Relaxed crystal structures

Mn2Co7Ge3 (I4/mmm), relaxed in r2SCAN:
{"group": "I4/mmm", "cell": {"a": 4.016, "c": 17.151}, "sites": [["Co", "2a", 0, 0, 0], ["Ge", "2b", 0, 0, 0.5], ["Ge", "4e", 0, 0, 0.1678], ["Mn", "4e", 0, 0, 0.3334], ["Co", "8g", 0, 0.5, 0.0809], ["Co", "4d", 0, 0.5, 0.25]]}
